Relaxed structures: Pt(111) on VN(001) (rock salt structure)

The metal film is strained to fit the substrate, and the learned potential PET-MAD placed it. DFT then relaxed the substrate's upper half and the film's two nearest planes, with the rest of the film rigid.

The substrate's slab alone (44 N and 44 V atoms), relaxed in r2SCAN+rVV10:
88
Lattice="2.894 8.682 0 -8.682 5.788 0 0 0 26.7498" pbc="T T F"
N -2.883 2.893 5.5
N 0.011 2.893 5.5
N -8.671 5.787 5.5
N -5.777 5.787 5.5
N -2.883 5.787 5.5
N 0.011 5.787 5.5
N -5.777 8.681 5.5
N -2.883 8.681 5.5
N 0.011 8.681 5.5
N -5.777 11.575 5.5
N -2.883 11.575 5.5
V -1.433 1.445 5.735
V -4.327 4.339 5.735
V -1.433 4.339 5.735
V -7.221 7.233 5.735
V -4.327 7.233 5.735
V -1.433 7.233 5.735
V 1.461 7.233 5.735
V -7.221 10.127 5.735
V -4.327 10.127 5.735
V -1.433 10.127 5.735
V -4.327 13.021 5.735
V 0 0 7.63
N -1.447 1.447 7.63
V -2.894 2.894 7.63
V 0 2.894 7.63
N -4.341 4.341 7.63
N -1.447 4.341 7.63
N 1.447 4.341 7.63
V -5.788 5.788 7.63
V -2.894 5.788 7.63
V 0 5.788 7.63
N -7.235 7.235 7.63
N -4.341 7.235 7.63
N -1.447 7.235 7.63
N 1.447 7.235 7.63
V -5.788 8.682 7.63
V -2.894 8.682 7.63
V 0 8.682 7.63
N -4.341 10.129 7.63
N -1.447 10.129 7.63
V -5.788 11.576 7.63
V -2.894 11.576 7.63
N -4.341 13.023 7.63
N -2.785 2.909 9.696
N -0.002 2.921 9.713
N 0.058 5.742 9.69
N -5.757 5.789 9.717
N -2.95 5.805 9.707
N -5.865 8.587 9.677
N -2.816 8.703 9.704
N -0.029 8.726 9.708
N -2.99 11.542 9.692
N -5.776 11.573 9.723
N -5.817 14.363 9.678
V -1.345 1.403 9.796
V -4.354 4.218 9.798
V -1.448 4.457 9.824
V -7.346 7.137 9.813
V -1.392 7.175 9.806
V 1.363 7.231 9.817
V -4.325 7.353 9.785
V -4.414 10.001 9.813
V -7.146 10.081 9.805
V -1.435 10.302 9.784
V -4.303 13.048 9.814
V 0.007 2.827 11.632
V -2.918 2.926 11.613
V -8.651 5.832 11.619
V -5.843 5.812 11.627
V -2.81 5.773 11.619
V -0.067 5.797 11.623
V 0.02 8.611 11.618
V -2.954 8.718 11.615
V -5.741 8.758 11.613
V -5.729 11.565 11.634
V -2.856 11.629 11.616
N 1.45 4.357 11.849
N -4.336 7.238 11.829
N -1.434 10.145 11.823
N -1.462 1.426 11.865
N -1.423 4.306 11.893
N -4.331 4.382 11.868
N 1.464 7.211 11.852
N -7.21 7.265 11.888
N -1.466 7.265 11.897
N -4.311 10.161 11.911
N -4.338 13.041 11.899

The strained film alone (56 Pt atoms), relaxed in r2SCAN+rVV10:
56
Lattice="2.894 8.682 0 -8.682 5.788 0 0 0 26.7498" pbc="T T F"
Pt 0.546 5.384 14.35
Pt -6.89 5.789 14.343
Pt -4.826 7.444 14.349
Pt -7.506 8.475 14.349
Pt -2.754 9.094 14.345
Pt -0.699 10.761 14.348
Pt -3.373 11.783 14.341
Pt -0.884 1.02 14.354
Pt -1.511 3.715 14.361
Pt -4.206 4.76 14.353
Pt -2.136 6.41 14.351
Pt -0.083 8.078 14.35
Pt -5.438 10.128 14.351
Pt -6.048 12.803 14.355
Pt -0.428 2.555 16.635
Pt -3.118 3.59 16.638
Pt -5.805 4.624 16.634
Pt -1.05 5.243 16.635
Pt -3.738 6.277 16.635
Pt 1.017 6.9 16.63
Pt -6.426 7.311 16.635
Pt -1.67 7.931 16.639
Pt -4.356 8.963 16.634
Pt 0.397 9.586 16.632
Pt -7.045 10.001 16.633
Pt -2.291 10.617 16.635
Pt -4.973 11.649 16.638
Pt -5.596 14.336 16.637
Pt -2.022 2.408 18.887
Pt -4.709 3.441 18.887
Pt 0.046 4.061 18.887
Pt -2.642 5.095 18.887
Pt -5.329 6.128 18.887
Pt -0.575 6.749 18.887
Pt -8.016 7.162 18.887
Pt -3.262 7.782 18.887
Pt 1.493 8.402 18.887
Pt -5.949 8.816 18.887
Pt -1.195 9.436 18.887
Pt -3.882 10.469 18.887
Pt -6.569 11.503 18.887
Pt -4.502 13.157 18.887
Pt -0.919 1.167 21.154
Pt -1.539 3.855 21.154
Pt -4.227 4.888 21.154
Pt 0.528 5.508 21.154
Pt -6.914 5.922 21.154
Pt -2.159 6.542 21.154
Pt -4.847 7.575 21.154
Pt -0.092 8.196 21.154
Pt -7.534 8.609 21.154
Pt -2.779 9.229 21.154
Pt -5.467 10.263 21.154
Pt -0.712 10.883 21.154
Pt -3.4 11.916 21.154
Pt -6.087 12.95 21.154

The substrate's slab alone (44 N and 44 V atoms), relaxed in r2SCAN+rVV10:
88
Lattice="2.894 8.682 0 -8.682 5.788 0 0 0 26.7498" pbc="T T F"
N -2.883 2.893 5.5
N 0.011 2.893 5.5
N -8.671 5.787 5.5
N -5.777 5.787 5.5
N -2.883 5.787 5.5
N 0.011 5.787 5.5
N -5.777 8.681 5.5
N -2.883 8.681 5.5
N 0.011 8.681 5.5
N -5.777 11.575 5.5
N -2.883 11.575 5.5
V -1.433 1.445 5.735
V -4.327 4.339 5.735
V -1.433 4.339 5.735
V -7.221 7.233 5.735
V -4.327 7.233 5.735
V -1.433 7.233 5.735
V 1.461 7.233 5.735
V -7.221 10.127 5.735
V -4.327 10.127 5.735
V -1.433 10.127 5.735
V -4.327 13.021 5.735
V 0 0 7.63
N -1.447 1.447 7.63
V -2.894 2.894 7.63
V 0 2.894 7.63
N -4.341 4.341 7.63
N -1.447 4.341 7.63
N 1.447 4.341 7.63
V -5.788 5.788 7.63
V -2.894 5.788 7.63
V 0 5.788 7.63
N -7.235 7.235 7.63
N -4.341 7.235 7.63
N -1.447 7.235 7.63
N 1.447 7.235 7.63
V -5.788 8.682 7.63
V -2.894 8.682 7.63
V 0 8.682 7.63
N -4.341 10.129 7.63
N -1.447 10.129 7.63
V -5.788 11.576 7.63
V -2.894 11.576 7.63
N -4.341 13.023 7.63
N -2.873 2.895 9.705
N 0.021 2.894 9.705
N -8.662 5.789 9.705
N -5.767 5.788 9.705
N -2.873 5.788 9.705
N 0.021 5.788 9.705
N -5.767 8.682 9.705
N -2.873 8.682 9.705
N 0.02 8.683 9.705
N -5.767 11.577 9.705
N -2.874 11.577 9.705
V -1.423 1.448 9.799
V -4.316 4.342 9.799
V -1.421 4.341 9.799
V -7.21 7.235 9.799
V -4.315 7.235 9.799
V -1.422 7.235 9.799
V 1.472 7.236 9.8
V -7.21 10.129 9.799
V -4.316 10.13 9.8
V -1.422 10.13 9.799
V -4.317 13.024 9.799
V -2.905 2.891 11.625
V -0.012 2.891 11.625
V -5.799 5.785 11.625
V -2.906 5.785 11.625
V -0.012 5.785 11.625
V -5.8 8.679 11.625
V -2.905 8.679 11.625
V -0.011 8.678 11.625
V 2.883 8.679 11.625
V -5.799 11.573 11.625
V -2.905 11.572 11.625
N -1.45 1.444 11.871
N -4.344 4.338 11.871
N -1.45 4.338 11.871
N 1.444 4.338 11.871
N -7.238 7.232 11.871
N -4.344 7.232 11.871
N -1.45 7.232 11.871
N 1.444 7.232 11.871
N -4.344 10.126 11.871
N -1.45 10.126 11.871
N -4.344 13.02 11.871

The strained film alone (56 Pt atoms), relaxed in r2SCAN+rVV10:
56
Lattice="2.894 8.682 0 -8.682 5.788 0 0 0 26.7498" pbc="T T F"
Pt -0.869 1.39 14.106
Pt -3.557 2.423 14.106
Pt -1.49 4.077 14.106
Pt -4.177 5.11 14.106
Pt 0.578 5.731 14.106
Pt -6.864 6.144 14.106
Pt -2.11 6.764 14.106
Pt -4.797 7.798 14.106
Pt -0.043 8.418 14.106
Pt -7.484 8.831 14.106
Pt -2.73 9.451 14.106
Pt -5.417 10.485 14.106
Pt -3.35 12.139 14.106
Pt -6.037 13.172 14.106
Pt -0.377 2.913 16.382
Pt -3.065 3.946 16.382
Pt -5.752 4.98 16.382
Pt -0.997 5.6 16.382
Pt -8.439 6.013 16.382
Pt -3.685 6.633 16.382
Pt 1.07 7.254 16.382
Pt -6.372 7.667 16.382
Pt -1.618 8.287 16.382
Pt -4.305 9.321 16.382
Pt 0.45 9.941 16.382
Pt -6.992 10.354 16.382
Pt -2.238 10.974 16.382
Pt -4.925 12.008 16.382
Pt -1.946 2.751 18.633
Pt -4.633 3.784 18.633
Pt 0.121 4.404 18.633
Pt -2.566 5.438 18.633
Pt -5.253 6.472 18.633
Pt -0.499 7.092 18.633
Pt -7.941 7.505 18.633
Pt -3.186 8.125 18.633
Pt 1.568 8.745 18.633
Pt -5.874 9.159 18.633
Pt -1.119 9.779 18.633
Pt -3.806 10.812 18.633
Pt -6.494 11.846 18.633
Pt -4.426 13.5 18.633
Pt -0.843 1.51 20.9
Pt -3.531 2.544 20.9
Pt -1.464 4.198 20.9
Pt -4.151 5.231 20.9
Pt 0.604 5.851 20.9
Pt -6.838 6.265 20.9
Pt -2.084 6.885 20.9
Pt -4.771 7.919 20.9
Pt -0.017 8.539 20.9
Pt -7.458 8.952 20.9
Pt -2.704 9.572 20.9
Pt -5.391 10.606 20.9
Pt -3.324 12.26 20.9
Pt -6.011 13.293 20.9
